Relaxed crystal structures

Cl (Cmce), relaxed in r2SCAN+rVV10:
{"group": "Cmce", "cell": {"a": 6.247, "b": 4.019, "c": 8.142}, "sites": [["Cl", "8f", 0, 0.1245, 0.1075]]}

ClO2F (P1), relaxed in r2SCAN+rVV10:
{"group": "P1", "cell": {"a": 4.183, "b": 4.173, "c": 4.223, "alpha": 71.34, "beta": 71.03, "gamma": 72.6}, "sites": [["Cl", "1a", 0, 0, 0], ["O", "1a", 0.3456, 0.0255, 0.8059], ["O", "1a", 0.7894, 0.3073, 0.1028], ["F", "1a", 0.0723, 0.7318, 0.3953]]}

ClO2F (P1), relaxed in r2SCAN+rVV10:
{"group": "P1", "cell": {"a": 4.89, "b": 5.321, "c": 3.713, "alpha": 52.24, "beta": 108.18, "gamma": 123.27}, "sites": [["Cl", "1a", 0, 0, 0], ["O", "1a", 0.2541, 0.1971, 0.1861], ["O", "1a", 0.9549, 0.6476, 0.2089], ["F", "1a", 0.6532, 0.895, 0.2106]]}

ClO2F (Cm), relaxed in r2SCAN+rVV10:
{"group": "Cm", "cell": {"a": 9.258, "b": 5.338, "c": 4.064, "beta": 138.77}, "sites": [["Cl", "2a", 0, 0, 0], ["O", "4b", 0.0152, 0.225, 0.2148], ["F", "2a", 0.2505, 0, 0.2281]]}

ClF3 (P1), relaxed in r2SCAN+rVV10:
{"group": "P1", "cell": {"a": 4.048, "b": 4.489, "c": 4.503, "alpha": 130.28, "beta": 99.16, "gamma": 86.9}, "sites": [["Cl", "1a", 0, 0, 0], ["F", "1a", 0.1649, 0.0831, 0.3993], ["F", "1a", 0.3022, 0.3326, 0.1187], ["F", "1a", 0.7151, 0.6742, 0.921]]}
